Relaxed point defects in NaNbS6 (Cc)

Each is one defect in a periodic cell, named by the atoms that it adds and removes. Nearby atoms may have rearranged, and its site needn't be the most stable one. Unless it was free, the lattice is the bulk crystal's, which may come from another functional.

One interstitial Nb atom (Na6Nb7S36, charge +5), relaxed in r2SCAN+rVV10:
49
Lattice="-2.8128 6.295 -7.1418 2.8128 6.295 7.1418 8.3277 0 -7.1454" pbc="T T T"
S 6.697 7.147 -10.846
S 4.03 7.041 -9.482
Nb 0.828 6.321 -8.868
S 6.998 4.649 -8.639
S 7.781 8.869 -8.265
S -1.082 5.791 -7.408
S 2.154 4.886 -7.209
S 6.476 6.021 -7.209
S 1.586 7.997 -7.212
Na 4.661 8.362 -6.95
S 5.771 11.059 -6.988
S 5.709 1.551 -6.792
S 3.179 5.98 -5.816
Nb 0.706 6.047 -5.51
S 7.116 11.737 -5.549
S -0.913 8.056 -5.391
Nb 8.223 6.185 -5.3
S 3.002 1.839 -5.089
S 6.7 8.116 -4.965
S -0.379 3.973 -4.861
S 3.567 10.047 -4.715
Nb 7.385 1.36 -4.593
S 7.305 3.784 -4.645
S 6.163 6.663 -3.637
S 1.474 7.681 -3.645
Na 4.043 4.411 -3.498
S 1.013 4.612 -3.469
S 5.208 1.503 -3.438
S 8.794 4.544 -3.375
S 9.209 7.666 -3.431
Na 7.843 10.2 -3.3
S 4.814 10.781 -3.285
S 2.658 6.783 -2.259
Nb 7.862 6.433 -1.669
Nb 0.199 6.563 -1.699
S 2.318 10.582 -1.542
S 3.024 2.418 -1.392
S 6.327 4.468 -1.425
Na 0.263 2.383 -0.787
S 7.213 8.829 -0.85
S 5.72 5.97 -0.175
Na 3.697 8.377 -0.009
S 1.189 4.969 0.057
S 0.776 8.087 0.22
S 2.388 5.951 1.366
Nb 7.235 6.056 1.924
S 5.101 6.607 3.211
Na 3.354 4.109 3.317
S 2.009 6.519 4.984

One interstitial Nb atom (Na6Nb7S36, charge -1), loosely relaxed in r2SCAN+rVV10:
49
Lattice="-2.8128 6.295 -7.1418 2.8128 6.295 7.1418 8.3277 0 -7.1454" pbc="T T T"
S 6.776 6.562 -10.805
S 3.647 6.642 -9.063
S 7.245 4.09 -8.965
Nb 1.158 6.497 -8.825
S -1.022 5.995 -7.373
Nb 5.491 4.007 -7.302
S 6.486 6.337 -7.318
Na 4.622 8.483 -6.986
S 5.847 11.102 -7.045
S 1.963 4.933 -6.887
S 5.812 1.582 -6.785
S 1.542 8.079 -6.821
S 3.814 5.53 -6.19
S 7.057 11.844 -5.586
S 6.758 3.888 -5.305
Nb 8.033 6.099 -5.225
Nb 0.39 6.153 -5.235
S 3.167 1.922 -5.104
S -0.2 3.754 -4.947
S -1.038 8.157 -4.863
S 6.672 8.231 -4.905
S 3.474 10.187 -4.755
S 1.227 4.462 -3.685
Na 4.415 4.194 -3.63
S 6.086 6.752 -3.622
S 1.765 7.5 -3.589
Na 7.925 10.313 -3.585
S 9.118 7.726 -3.494
S 5.471 1.365 -3.396
S 4.831 10.839 -3.369
S 8.554 4.613 -3.212
S 2.779 6.395 -2.207
Nb 0.222 6.31 -1.773
Nb 7.843 6.578 -1.659
S 2.401 10.859 -1.56
S 6.368 4.617 -1.548
S -0.441 8.694 -1.362
S 6.723 9.082 -1.441
S 3.157 2.524 -1.162
Na 3.898 8.381 -0.155
S 5.698 6.053 -0.147
Na 0.144 2.115 -0.017
S 0.848 7.964 0.052
S 1.077 4.818 0.156
S 2.245 5.852 1.473
Nb 7.37 6.135 1.855
S 5.242 6.806 3.333
Na 3.026 4.342 3.717
S 2.051 6.844 4.98

One interstitial Nb atom (Na6Nb7S36, charge -3), loosely relaxed in r2SCAN+rVV10:
49
Lattice="-2.8128 6.295 -7.1418 2.8128 6.295 7.1418 8.3277 0 -7.1454" pbc="T T T"
S 6.769 6.581 -10.807
S 3.652 6.611 -9.039
S 7.295 4.107 -8.924
Nb 1.105 6.49 -8.804
S -1.193 5.92 -7.445
S 6.539 6.339 -7.338
Nb 5.544 4.028 -7.211
S 5.853 11.078 -7.017
S 1.876 5.041 -6.872
S 1.464 8.125 -6.91
Na 4.632 8.392 -6.94
S 5.875 1.548 -6.746
S 3.995 5.466 -6.149
S 7.065 11.782 -5.543
Nb 0.341 6.121 -5.436
S 6.854 3.84 -5.251
Nb 8.043 6.087 -5.218
S 3.175 1.92 -5.104
S -0.258 3.714 -4.921
S -1.104 8.138 -4.92
S 6.661 8.204 -4.872
S 3.532 10.152 -4.736
S 1.2 4.515 -3.727
Na 4.372 4.222 -3.614
S 6.114 6.715 -3.585
S 1.591 7.562 -3.648
S 9.1 7.713 -3.484
Na 7.961 10.303 -3.513
S 5.463 1.356 -3.357
S 4.855 10.854 -3.334
S 8.578 4.606 -3.151
S 2.776 6.57 -2.288
Nb 0.25 6.359 -1.795
S 2.35 10.858 -1.664
Nb 7.871 6.587 -1.613
S 6.414 4.612 -1.546
S 6.756 9.063 -1.385
S 3.052 2.542 -1.27
S -0.457 8.732 -1.28
Na 3.944 8.543 -0.168
Na 0.205 2.149 -0.112
S 5.697 6.044 -0.128
S 1.107 4.845 0.129
S 0.844 7.97 0.107
S 2.252 5.844 1.502
Nb 7.388 6.132 1.874
S 5.246 6.765 3.293
Na 3.006 4.216 3.673
S 2.084 6.844 4.949

One interstitial Nb atom (Na6Nb7S36, charge +2, atomic moments summing to 0.7 μB), loosely relaxed in r2SCAN+rVV10:
49
Lattice="-2.8128 6.295 -7.1418 2.8128 6.295 7.1418 8.3277 0 -7.1454" pbc="T T T"
S 3.655 6.452 -9.367
Nb 1.141 6.361 -8.925
S 7.065 4.36 -8.676
S 7.635 9.204 -7.936
S 6.623 5.949 -7.46
S -0.912 6.516 -7.256
Na 4.616 8.392 -7.216
S 1.716 8.038 -7.089
S 2.008 4.894 -6.96
Na 8.195 2.188 -6.892
S 5.706 11.287 -6.853
S 5.131 1.806 -6.829
S 7.506 11.989 -6.105
S 3.162 5.978 -5.667
Nb 8.183 6.14 -5.305
Nb 0.658 6.203 -5.237
S -0.575 3.838 -5.085
S 6.671 8.124 -5.136
S 2.616 1.828 -4.892
S 3.45 10.043 -4.911
S 7.233 3.859 -4.76
S -0.671 8.322 -4.798
Na 4.378 4.119 -3.777
S 6.081 6.706 -3.786
S 4.874 10.759 -3.654
S 5.429 1.209 -3.627
S -1.324 6.815 -3.598
Na 7.855 10.453 -3.564
S 1.358 4.503 -3.372
S 8.59 4.551 -3.389
S 1.647 7.701 -3.363
S 9.063 7.701 -3.412
S 2.891 6.561 -2.202
S 10.124 6.727 -1.96
Nb 0.423 6.154 -1.857
Nb 7.645 6.501 -1.671
S 2.597 10.422 -1.716
S 6.172 4.494 -1.546
S 3.291 2.452 -1.404
S 6.719 8.785 -1.172
S 5.479 5.908 -0.249
Na 3.876 8.363 -0.152
S 0.778 7.927 -0.011
Nb 1.06 10.595 0.143
S 1.297 4.81 0.184
S 2.371 5.991 1.456
Nb 6.841 6.133 1.903
S 4.95 6.582 3.532
Na 3.193 4.295 3.644

One interstitial Nb atom (Na6Nb7S36, charge +4, atomic moments summing to 0.8 μB), loosely relaxed in r2SCAN+rVV10:
49
Lattice="-2.8128 6.295 -7.1418 2.8128 6.295 7.1418 8.3277 0 -7.1454" pbc="T T T"
S 4.081 7.06 -9.531
Nb 0.894 6.342 -8.869
S 6.99 4.659 -8.678
S 7.732 8.874 -8.272
S -1.059 5.827 -7.448
S 2.149 4.91 -7.173
S 6.448 6.002 -7.223
S 1.604 7.999 -7.178
Na 4.668 8.403 -6.992
S 5.795 11.078 -6.903
S 5.676 1.551 -6.758
S 3.131 6.023 -5.772
S 7.396 11.711 -5.729
Nb 0.629 6.093 -5.478
S -0.988 8.12 -5.355
Nb 8.185 6.148 -5.285
S 2.974 1.853 -5.065
S 6.678 8.095 -4.965
S -0.262 3.849 -4.897
Nb 7.39 1.267 -4.668
S 3.581 10.066 -4.675
S 7.247 3.773 -4.618
S -1.497 6.843 -3.817
S 6.14 6.661 -3.615
S 1.459 7.723 -3.624
Na 4.058 4.424 -3.484
S 1.052 4.594 -3.501
S 5.228 1.526 -3.427
S 8.729 4.522 -3.368
S 9.173 7.635 -3.418
Na 7.887 10.194 -3.394
S 4.893 10.816 -3.308
S 2.644 6.808 -2.247
Nb 0.18 6.595 -1.713
Nb 7.841 6.412 -1.634
S 2.35 10.599 -1.546
S 3.046 2.437 -1.359
S 6.247 4.496 -1.428
S 7.21 8.825 -0.874
Na 0.254 2.393 -0.794
S 5.701 5.988 -0.144
S 1.158 4.974 0.05
Na 3.688 8.386 0.017
S 0.735 8.094 0.22
S 2.353 5.946 1.377
Nb 7.229 6.097 1.957
S 5.092 6.614 3.243
Na 3.289 4.141 3.378
S 1.988 6.536 5.024

One interstitial Nb atom (Na6Nb7S36, charge -2, atomic moments summing to 0.8 μB), loosely relaxed in r2SCAN+rVV10:
49
Lattice="-2.8128 6.295 -7.1418 2.8128 6.295 7.1418 8.3277 0 -7.1454" pbc="T T T"
S 6.803 6.588 -10.787
S 3.655 6.629 -9.073
S 7.275 4.1 -8.938
Nb 1.148 6.486 -8.839
S -1.077 5.96 -7.424
Nb 5.516 3.993 -7.3
S 6.486 6.33 -7.292
Na 4.634 8.462 -6.986
S 5.847 11.095 -7.042
S 1.966 4.934 -6.91
S 1.539 8.076 -6.868
S 5.843 1.568 -6.782
S 3.835 5.51 -6.225
S 7.068 11.824 -5.587
S 6.743 3.89 -5.273
Nb 0.387 6.141 -5.35
Nb 8.033 6.097 -5.213
S 3.18 1.919 -5.113
S -0.219 3.729 -4.941
S -1.055 8.156 -4.884
S 6.675 8.238 -4.883
S 3.503 10.169 -4.758
S 1.223 4.48 -3.7
Na 4.347 4.229 -3.618
S 6.091 6.751 -3.61
S 1.638 7.557 -3.552
Na 7.982 10.329 -3.583
S 9.114 7.72 -3.484
S 5.476 1.36 -3.398
S 4.853 10.844 -3.374
S 8.553 4.601 -3.19
S 2.772 6.493 -2.208
Nb 0.241 6.351 -1.747
S 6.378 4.615 -1.556
Nb 7.853 6.573 -1.649
S 2.4 10.851 -1.623
S 6.733 9.076 -1.438
S -0.476 8.72 -1.255
S 3.136 2.527 -1.208
S 5.696 6.051 -0.145
Na 3.891 8.428 -0.144
Na 0.182 2.122 -0.041
S 0.836 7.965 0.126
S 1.087 4.823 0.164
S 2.25 5.832 1.507
Nb 7.38 6.132 1.852
S 5.249 6.789 3.306
Na 3 4.254 3.727
S 2.065 6.837 4.971

One interstitial S atom (Na6Nb6S37, charge +2), loosely relaxed in r2SCAN+rVV10:
49
Lattice="-2.8128 6.295 -7.1418 2.8128 6.295 7.1418 8.3277 0 -7.1454" pbc="T T T"
S 3.651 6.662 -9.255
Nb 1.134 6.458 -8.875
S 7.144 8.496 -8.874
S 6.98 4.515 -8.659
S -0.911 5.92 -7.307
S 6.488 5.925 -7.28
S 8.015 9.441 -7.3
Na 8.272 2.039 -7.11
Na 4.533 8.399 -7.087
S 5.298 1.787 -6.985
S 2.102 4.89 -7.047
S 1.609 8.114 -7.003
S 5.767 11.229 -6.997
S 3.253 5.913 -5.704
S 6.89 12.264 -5.652
Nb 0.743 6.063 -5.301
Nb 8.206 6.091 -5.314
S 2.864 1.801 -5.065
S -0.786 8.028 -5.096
S 6.679 8.092 -5.095
S -0.155 3.773 -4.787
S 7.307 3.775 -4.755
S 3.555 10.093 -4.793
S -1.382 6.546 -3.805
S 6.101 6.602 -3.811
Na 4.188 4.17 -3.618
Na 0.49 10.42 -3.621
Na 7.819 10.416 -3.598
S 9.141 7.649 -3.461
S 5.319 1.407 -3.435
S 1.174 4.45 -3.399
S 8.642 4.535 -3.422
S 1.664 7.651 -3.429
S 4.877 10.788 -3.407
S 2.788 6.564 -2.112
S 10.228 6.602 -2.09
Nb 0.284 6.388 -1.748
Nb 7.701 6.458 -1.736
S 6.183 4.481 -1.524
S 2.458 10.765 -1.509
S 6.793 8.766 -1.252
S 3.102 2.487 -1.248
S 5.581 5.92 -0.208
Na 3.917 8.423 -0.169
S 1.147 4.78 0.076
S 1.046 7.951 0.24
S 2.395 5.725 1.378
Nb 7.181 6.14 1.858
S 5.096 6.636 3.389

One interstitial S atom (Na6Nb6S37, charge +4), relaxed in r2SCAN+rVV10:
49
Lattice="-2.8128 6.295 -7.1418 2.8128 6.295 7.1418 8.3277 0 -7.1454" pbc="T T T"
Na 5.27 4.069 -10.393
S 3.698 6.727 -9.44
Nb 1.197 6.619 -8.946
S 7.114 4.545 -8.471
S -0.856 5.897 -7.375
S 2.165 4.985 -7.152
S 6.713 6.09 -7.195
Na 4.53 8.114 -7.19
S 5.314 1.715 -7.03
S 1.619 8.121 -6.995
S 5.682 10.88 -6.819
S 3.247 5.939 -5.712
Nb 0.737 6.101 -5.356
S 6.668 11.8 -5.367
S 7.852 8.453 -5.265
Nb 8.431 5.911 -5.179
S -0.84 8.036 -5.194
S 2.834 1.974 -5.102
S 7.428 3.701 -4.904
S 3.617 10.197 -4.935
S -0.087 3.784 -4.753
S 5.937 8.106 -4.594
S -1.39 6.574 -3.883
S 6.147 6.284 -3.713
S 5.338 1.536 -3.562
Na 4.138 4.181 -3.57
S 1.615 7.856 -3.645
S 4.875 10.839 -3.563
S 8.661 4.295 -3.359
S 1.217 4.553 -3.382
S 9.385 7.328 -3.185
S 2.686 7.06 -2.144
Nb 0.236 6.477 -1.852
S 10.203 6.133 -1.741
S -0.384 8.903 -1.688
S 2.577 10.876 -1.678
Nb 7.674 6.227 -1.63
S 6.137 4.282 -1.396
S 6.806 8.59 -1.332
S 3.076 2.547 -1.214
Na 0.235 2.107 -0.313
S 5.504 5.872 -0.279
S 0.877 8.353 -0.309
Na 3.93 8.668 -0.101
S 1.362 5.014 0.011
S 2.457 6.141 1.348
Nb 7.058 6.297 1.794
Na 3.341 4.365 3.354
S 5.102 6.799 3.362

One interstitial S atom (Na6Nb6S37, charge -2), loosely relaxed in r2SCAN+rVV10:
49
Lattice="-2.8128 6.295 -7.1418 2.8128 6.295 7.1418 8.3277 0 -7.1454" pbc="T T T"
S 3.699 6.594 -9.259
Nb 1.17 6.458 -8.873
S 6.968 4.553 -8.746
S 7.471 8.783 -8.547
S 6.384 5.967 -7.378
S -0.889 5.984 -7.285
Na 4.549 8.436 -7.297
S 5.556 1.777 -7.013
S 2.089 4.883 -7.022
S 1.676 8.098 -7.016
S 5.771 11.123 -6.88
S 3.262 5.924 -5.701
S 6.977 12.164 -5.624
Nb 0.761 6.181 -5.281
Nb 7.95 6.281 -5.305
S 2.996 1.913 -5.1
S -0.8 8.141 -5.136
S 6.152 8.051 -5.086
S 7.161 3.889 -4.883
S -0.118 3.899 -4.772
S 3.379 10.207 -4.783
S -1.384 6.677 -3.829
S 8.891 7.951 -3.669
S 8.631 4.567 -3.553
S 5.934 6.622 -3.643
Na 7.769 10.48 -3.619
Na 4.206 4.245 -3.509
S 5.409 1.411 -3.432
S 1.202 4.581 -3.357
S 1.638 7.745 -3.398
S 4.797 10.78 -3.422
S 2.685 6.658 -1.931
S 10.339 6.029 -1.848
Nb 7.963 6.4 -1.796
Nb 0.177 6.511 -1.71
S 6.276 4.532 -1.508
S 2.429 10.818 -1.484
S 7.052 8.742 -1.291
S 3.12 2.475 -1.236
Na 0.078 2.063 -0.305
S 5.777 6.055 -0.233
S 0.433 8.266 0.118
S 1.067 4.908 0.182
Na 3.503 8.328 0.203
S 3.079 5.265 0.44
Nb 7.28 6.163 1.864
S 1.946 6.995 2.285
Na 3.247 4.368 3.355
S 5.176 6.763 3.358

One interstitial S atom (Na6Nb6S37, charge -4), loosely relaxed in r2SCAN+rVV10:
49
Lattice="-2.8128 6.295 -7.1418 2.8128 6.295 7.1418 8.3277 0 -7.1454" pbc="T T T"
Na 5.032 4.242 -10.751
S 3.713 6.543 -9.296
Nb 1.128 6.204 -8.977
S 7.194 4.442 -8.763
S 7.604 8.728 -8.393
S 5.577 1.835 -7.353
S 6.508 5.858 -7.425
Na 4.416 8.494 -7.393
S -0.775 5.654 -7.313
S 1.549 8.074 -7.086
S 2.199 4.854 -6.941
S 6.96 12.161 -5.788
S 3.313 6.063 -5.716
S 6.25 7.918 -5.39
S 3.283 1.977 -5.328
Nb 0.807 6.151 -5.318
Nb 8.072 6.183 -5.319
S -0.806 8.062 -5.11
S 7.185 3.804 -4.874
S 3.651 9.99 -4.93
S -0.024 3.847 -4.699
Na 4.309 4.092 -3.843
S -1.329 6.597 -3.762
S 5.842 6.641 -3.846
S 8.649 7.932 -3.666
S 5.31 1.336 -3.466
S 8.573 4.54 -3.489
Na 0.51 10.443 -3.462
S 4.996 10.615 -3.522
S 1.362 4.599 -3.402
S 1.629 7.77 -3.44
S 2.812 6.822 -2.066
Nb 7.639 6.606 -1.973
Nb 0.318 6.465 -1.703
S 6.016 4.606 -1.552
S 2.884 2.219 -1.32
S 6.873 8.944 -1.277
S 2.694 10.307 -1.191
Na 0.147 2.111 -0.258
S 5.616 6.114 -0.176
S 8.536 4.943 0.002
S 1.316 4.997 0.206
S 0.614 8.119 0.187
Na 3.769 8.303 0.435
S 2.31 6.235 1.738
Nb 7.235 6.113 1.837
S 5.285 6.073 3.501
S 2.907 7.529 3.998
S 2.106 6.145 5.202

One interstitial S atom (Na6Nb6S37, charge +1, atomic moments summing to 0.7 μB), loosely relaxed in r2SCAN+rVV10:
49
Lattice="-2.8128 6.295 -7.1418 2.8128 6.295 7.1418 8.3277 0 -7.1454" pbc="T T T"
S 3.67 6.666 -9.274
Nb 1.163 6.464 -8.876
S 7.173 8.534 -8.85
S 7.007 4.482 -8.655
S -0.908 5.913 -7.306
S 6.498 5.93 -7.309
S 8.052 9.448 -7.269
Na 8.293 2.033 -7.113
Na 4.494 8.406 -7.072
S 5.308 1.799 -7.009
S 2.107 4.894 -7.042
S 1.621 8.078 -6.976
S 3.257 5.904 -5.686
S 6.896 12.253 -5.687
Nb 0.744 6.087 -5.293
Nb 8.196 6.081 -5.318
S 2.882 1.804 -5.079
S -0.801 8.03 -5.076
S 6.664 8.078 -5.12
S -0.147 3.784 -4.783
S 7.274 3.775 -4.773
S 3.497 10.105 -4.784
S -1.393 6.551 -3.783
S 6.078 6.611 -3.803
Na 4.179 4.141 -3.578
Na 0.509 10.43 -3.619
Na 7.797 10.425 -3.58
S 5.327 1.402 -3.469
S 9.134 7.653 -3.481
S 1.189 4.456 -3.396
S 8.618 4.533 -3.433
S 1.656 7.657 -3.41
S 4.875 10.795 -3.431
S 2.795 6.575 -2.103
S 10.22 6.61 -2.104
Nb 7.69 6.464 -1.754
Nb 0.286 6.378 -1.741
S 6.182 4.472 -1.531
S 2.478 10.771 -1.51
S 6.784 8.775 -1.266
S 3.073 2.466 -1.201
S 5.583 5.921 -0.217
Na 3.923 8.431 -0.162
S 1.141 4.771 0.073
S 8.572 4.926 0.104
S 1.06 7.935 0.268
S 2.389 5.708 1.387
Nb 7.194 6.129 1.843
S 5.106 6.655 3.393

One interstitial S atom (Na6Nb6S37, charge -1, atomic moments summing to 0.7 μB), loosely relaxed in r2SCAN+rVV10:
49
Lattice="-2.8128 6.295 -7.1418 2.8128 6.295 7.1418 8.3277 0 -7.1454" pbc="T T T"
S 3.74 6.651 -9.258
Nb 1.225 6.466 -8.849
S 6.782 4.582 -8.731
S 7.583 8.797 -8.459
S -0.904 6.012 -7.337
S 6.348 6.018 -7.332
Na 4.658 8.496 -7.2
Na 8.24 2.107 -7.095
S 5.332 1.858 -6.98
S 2.095 4.896 -6.978
S 1.716 8.069 -6.964
S 6.971 12.275 -5.715
S 3.233 5.913 -5.617
Nb 8.052 6.164 -5.409
Nb 0.713 6.16 -5.264
S -0.768 8.173 -5.075
S 6.579 8.197 -5.1
S 2.953 1.866 -5.023
S -0.278 3.88 -4.846
S 7.131 3.875 -4.771
S 3.518 10.163 -4.797
S -1.416 6.704 -3.798
S 6.011 6.759 -3.759
Na 7.803 10.495 -3.684
Na 4.115 4.207 -3.473
S 8.579 4.58 -3.508
S 9.015 7.794 -3.475
S 5.401 1.416 -3.433
S 1.052 4.471 -3.402
S 4.904 10.807 -3.427
S 1.671 7.647 -3.35
S 10.191 6.777 -2.138
S 2.687 6.462 -1.964
Nb 7.701 6.549 -1.76
Nb 0.148 6.43 -1.719
S 6.161 4.577 -1.492
S 2.458 10.822 -1.5
S 3.178 2.489 -1.188
S 6.78 8.839 -1.201
S 5.665 6.065 -0.177
S 0.888 4.691 0.036
Na 3.669 8.449 0.023
S 8.623 4.958 0.087
S 0.651 8.125 0.07
S 3.001 4.997 0.501
S 2.463 6.528 1.748
Nb 7.268 6.179 1.855
S 5.216 6.694 3.442
Na 3.224 4.275 3.527

One interstitial S atom (Na6Nb6S37, charge -3, atomic moments summing to 0.7 μB), loosely relaxed in r2SCAN+rVV10:
49
Lattice="-2.8128 6.295 -7.1418 2.8128 6.295 7.1418 8.3277 0 -7.1454" pbc="T T T"
S 3.681 6.55 -9.286
Nb 1.111 6.239 -8.898
S 7.182 4.464 -8.777
S 7.617 8.744 -8.373
S 5.595 1.936 -7.458
S 6.508 5.862 -7.433
Na 4.479 8.478 -7.35
S -0.799 5.663 -7.245
S 1.554 8.057 -7.088
S 2.212 4.862 -6.939
S 3.327 6.074 -5.709
S 6.892 12.278 -5.72
S 3.271 1.994 -5.381
Nb 0.817 6.145 -5.294
Nb 8.088 6.155 -5.343
S 6.348 7.976 -5.313
S -0.792 8.063 -5.106
S 7.188 3.789 -4.881
S 3.554 10.054 -4.928
S -0.006 3.838 -4.689
Na 4.316 4.09 -3.824
S -1.324 6.603 -3.761
S 5.939 6.622 -3.831
S 8.84 7.903 -3.682
Na 7.822 10.521 -3.668
S 8.578 4.5 -3.503
S 4.898 10.665 -3.506
S 5.265 1.346 -3.421
S 1.376 4.59 -3.387
S 1.653 7.766 -3.435
Na 0.526 10.371 -3.429
S 2.829 6.802 -2.069
Nb 7.692 6.577 -1.945
Nb 0.316 6.471 -1.723
S 6.06 4.599 -1.54
S 6.875 8.937 -1.43
S 2.886 2.234 -1.292
S 2.68 10.353 -1.171
Na 0.145 2.06 -0.218
S 5.641 6.147 -0.216
S 1.262 4.929 0.141
S 8.537 4.989 0.063
S 0.64 8.096 0.175
Na 3.744 8.288 0.391
S 2.31 6.077 1.591
Nb 7.16 6.147 1.869
S 5.144 6.149 3.59
S 2.816 7.457 3.884
S 2.124 6.088 5.226

Na in place of one Nb atom (Na7Nb5S36, charge +2), loosely relaxed in r2SCAN+rVV10:
48
Lattice="-2.8128 6.295 -7.1418 2.8128 6.295 7.1418 8.3277 0 -7.1454" pbc="T T T"
S 4.2 6.137 -12.863
S 3.684 6.903 -9.381
S 7.006 4.436 -8.927
Nb 1.214 6.56 -8.905
S 7.719 8.813 -8.47
S 6.181 5.917 -7.818
S -0.802 5.948 -7.277
Na 4.593 8.562 -7.173
S 5.428 1.879 -7.129
S 2.261 4.978 -7.097
S 1.734 8.12 -6.963
Na 5.847 4.361 -5.7
S 3.382 5.94 -5.663
Nb 0.884 6.11 -5.265
S 6.724 8.183 -5.257
S 2.936 1.827 -5.199
S -0.567 8.093 -5.071
S 0.031 3.808 -4.798
S 3.667 10.147 -4.826
S 7.786 3.22 -4.219
S 6.359 6.613 -4.038
S -1.261 6.639 -3.827
Na 0.936 10.402 -3.799
Na 7.894 10.561 -3.835
S 5.246 1.552 -3.561
S 9.284 7.725 -3.574
S 5 10.93 -3.468
S 9.042 4.479 -3.426
S 1.238 4.521 -3.315
S 1.702 7.651 -3.28
Na 3.977 4.364 -3.075
Nb 7.891 6.484 -1.89
S 6.396 4.502 -1.66
Nb 0.115 6.431 -1.669
S 2.604 6.702 -1.7
S 6.996 8.784 -1.494
S 2.568 10.834 -1.51
S 3.12 2.569 -1.092
S 5.766 5.96 -0.352
Na 3.944 8.637 -0.134
Na 0.298 2.084 0.031
S 8.794 5.011 0.06
S 0.209 8.19 0.377
S 0.57 4.88 0.473
Nb 7.3 6.186 1.751
S 1.626 5.722 1.89
S 5.16 6.718 3.317
S 2.042 6.9 5.011

Na in place of one Nb atom (Na7Nb5S36, charge -2), loosely relaxed in r2SCAN+rVV10:
48
Lattice="-2.8128 6.295 -7.1418 2.8128 6.295 7.1418 8.3277 0 -7.1454" pbc="T T T"
S 3.736 6.843 -9.376
Nb 1.218 6.586 -8.911
S 6.98 4.419 -8.818
S 7.693 8.79 -8.56
S 6.345 5.965 -7.648
S -0.85 6.034 -7.314
S 2.153 4.948 -7.127
Na 4.758 8.446 -7.105
S 5.375 1.819 -7.02
S 1.768 8.097 -6.954
S 5.799 11.204 -7.025
S 3.329 5.897 -5.749
S 6.952 12.241 -5.685
Na 7.909 6.39 -5.446
Nb 0.815 6.102 -5.311
S 2.903 1.882 -5.178
S -0.666 8.082 -5.083
S 7.52 3.719 -4.99
S -0.104 3.784 -4.898
S 6.289 8.329 -4.817
S 3.439 10.249 -4.726
S -1.305 6.574 -3.85
S 5.336 1.534 -3.561
Na 4.28 4.293 -3.59
S 5.926 6.708 -3.583
Na 7.775 10.353 -3.601
S 1.207 4.431 -3.455
S 8.694 4.363 -3.543
Na 0.509 10.371 -3.496
S 1.779 7.564 -3.366
S 9.096 7.749 -3.389
S 4.86 10.928 -3.42
S 10.263 6.609 -2.143
S 2.777 6.395 -2.017
Nb 7.711 6.504 -1.791
Nb 0.199 6.397 -1.736
S 2.505 10.915 -1.553
S 6.279 4.44 -1.511
S 6.769 8.773 -1.2
S 3.241 2.591 -1.149
S 5.638 5.905 -0.215
Na 0.028 2.012 -0.088
Na 3.698 8.387 -0.122
S 0.757 8.17 -0.048
S 1.078 4.677 0.128
S 2.238 5.463 1.525
Nb 7.234 6.197 1.809
S 5.128 6.814 3.376

Na in place of one Nb atom (Na7Nb5S36, charge -4), relaxed in r2SCAN+rVV10:
48
Lattice="-2.8128 6.295 -7.1418 2.8128 6.295 7.1418 8.3277 0 -7.1454" pbc="T T T"
S 3.705 6.698 -9.325
S 7.038 4.488 -8.87
Nb 1.157 6.455 -8.904
S 7.73 8.858 -8.503
S 6.45 5.959 -7.581
S -0.939 5.95 -7.349
Na 4.865 8.41 -7.247
S 2.079 4.874 -7.097
S 5.39 1.804 -6.956
Na 8.212 2.414 -7.035
S 1.69 8.058 -7.026
S 5.782 11.183 -6.984
S 3.293 5.891 -5.797
S 6.947 12.211 -5.644
Na 8.135 6.033 -5.369
Nb 0.746 6.128 -5.358
S 2.92 1.889 -5.098
S -0.783 8.099 -5.15
S 6.468 8.215 -4.964
S -0.106 3.788 -4.839
S 3.421 10.201 -4.8
S 7.217 3.537 -4.594
S -1.336 6.603 -3.851
Na 4.512 4.293 -3.735
S 5.964 6.756 -3.589
Na 7.797 10.279 -3.6
S 5.294 1.431 -3.457
S 1.262 4.533 -3.489
S 1.687 7.693 -3.525
S 9.089 7.679 -3.416
S 4.828 10.816 -3.448
S 8.578 4.297 -3.222
S 2.838 6.617 -2.225
S 10.282 6.735 -2.032
Nb 7.727 6.449 -1.766
Nb 0.291 6.456 -1.771
S 2.429 10.804 -1.56
S 6.191 4.501 -1.431
S 3.124 2.477 -1.212
S 6.83 8.811 -1.152
S 5.646 6.032 -0.193
S 1.291 4.845 -0.092
S 0.801 8.145 -0.018
Na 3.631 8.239 0.006
S 2.666 5.734 1.172
Nb 7.223 6.178 1.84
S 5.113 6.746 3.372
Na 3.026 4.353 3.548

Na in place of one Nb atom (Na7Nb5S36, charge +1, atomic moments summing to 0.7 μB), loosely relaxed in r2SCAN+rVV10:
48
Lattice="-2.8128 6.295 -7.1418 2.8128 6.295 7.1418 8.3277 0 -7.1454" pbc="T T T"
S 4.173 6.126 -12.867
S 3.682 6.92 -9.424
S 6.919 4.473 -8.924
Nb 1.226 6.555 -8.906
S 7.784 8.833 -8.412
S 6.144 5.996 -7.813
S -0.792 5.939 -7.273
Na 4.605 8.573 -7.212
S 5.349 1.896 -7.098
S 2.271 4.985 -7.082
S 1.748 8.103 -6.956
Na 5.985 4.409 -5.735
S 3.389 5.936 -5.641
Nb 0.881 6.11 -5.252
S 6.755 8.196 -5.277
S 2.87 1.794 -5.187
S -0.585 8.085 -5.07
S 0.046 3.807 -4.798
S 3.662 10.128 -4.825
S 7.804 3.235 -4.186
S 6.362 6.652 -4.032
S -1.271 6.62 -3.828
Na 0.9 10.405 -3.803
Na 7.865 10.55 -3.813
S 5.213 1.554 -3.587
S 9.055 4.568 -3.459
S 9.286 7.833 -3.48
S 4.999 10.925 -3.478
S 1.224 4.524 -3.29
S 1.667 7.658 -3.28
Na 3.976 4.358 -3.088
Nb 7.879 6.536 -1.889
S 6.403 4.522 -1.699
S 2.595 6.721 -1.71
Nb 0.092 6.421 -1.641
S 2.585 10.823 -1.505
S 6.869 8.799 -1.429
S 3.139 2.538 -1.097
S 5.731 5.933 -0.351
Na 4.02 8.624 -0.211
S 8.759 5.025 0.041
Na 0.225 2.051 0.088
S 0.766 4.755 0.321
S 0.25 8.112 0.417
Nb 7.269 6.182 1.745
S 1.753 5.601 1.822
S 5.142 6.681 3.336
S 2.054 6.901 5.043
